Relaxed point defects in BaIn3Ta4O12 (R-3m)

Each is one defect in a periodic cell, named by the atoms that it adds and removes. Nearby atoms may have rearranged, and its site needn't be the most stable one. Unless it was free, the lattice is the bulk crystal's, which may come from another functional.

One O vacancy (Ba4In12O47Ta16), relaxed in r2SCAN:
79
Lattice="-7.5006 -4.3305 6.1714 0 8.6609 6.1714 -7.5006 4.3305 -6.1714" pbc="T T T"
Ta -7.521 2.189 -3.105
Ta -5.656 5.425 -3.089
Ba -11.279 2.181 -2.985
Ba -3.781 2.175 -3.033
Ba -7.52 8.672 -2.95
O -8.947 3.521 -2.754
O -6.116 3.531 -2.785
O -7.537 5.96 -2.668
O -7.521 1.578 -1.236
O -9.884 5.739 -1.208
O -5.168 5.73 -1.208
In -7.656 6.038 -0.109
Ta -11.248 6.47 -0.018
Ta -3.842 6.548 0.026
In -5.466 3.094 0.111
In -13.009 3.18 0.134
In -1.823 3.157 0.092
In -9.148 9.612 0.129
In -10.759 0.073 0.212
In -9.193 2.786 0.212
O -9.902 7.314 1.149
O -7.535 11.414 1.149
O -1.415 0.834 1.162
O -13.673 0.86 1.173
O -6.236 0.862 1.164
O -11.331 4.915 1.173
O -3.823 4.927 1.17
O -5.197 7.331 1.155
O -5.195 2.99 2.637
O -8.941 9.492 2.62
O -3.788 0.546 2.719
O -12.707 3.006 2.668
O -2.356 2.995 2.687
O -7.522 7.04 2.737
O -6.108 9.49 2.737
O -11.269 0.565 2.759
O -9.874 2.981 2.759
Ta -1.916 1.072 3.048
Ta -5.662 7.599 2.996
Ta -7.524 -2.147 3.088
Ta -5.653 1.094 3.088
Ta -11.276 4.351 3.083
Ba -7.524 4.352 3.139
Ta -3.767 4.352 3.066
Ta -9.407 7.585 3.067
Ta -1.903 7.582 3.067
Ta -9.432 1.115 3.277
O -8.948 -0.774 3.412
O -6.12 -0.797 3.385
O -7.554 1.641 3.412
O -9.866 5.696 3.387
O -5.184 5.697 3.444
O -2.356 5.691 3.398
O -3.775 8.137 3.444
O -11.273 8.153 3.417
O -12.681 5.712 3.504
O -8.877 7.89 4.935
O -7.556 -2.709 4.952
O -5.182 1.402 4.952
O -11.297 3.776 4.963
O -3.831 3.777 4.96
O -6.068 7.834 4.981
O -13.662 7.855 4.964
O -1.437 7.925 4.96
O -9.88 1.374 5.053
In -5.363 5.347 6.097
In -12.807 5.777 6.063
In -3.562 8.467 6.097
Ta -7.376 8.589 6.074
Ta -14.977 8.672 6.153
In -7.396 2.166 6.264
In -9.163 5.352 6.283
O -9.929 3.012 7.342
O -5.18 2.974 7.333
O -7.615 7.135 7.335
O -8.937 5.169 8.808
O -7.522 2.708 8.859
O -6.117 5.172 8.89
Ta -5.637 3.289 9.219
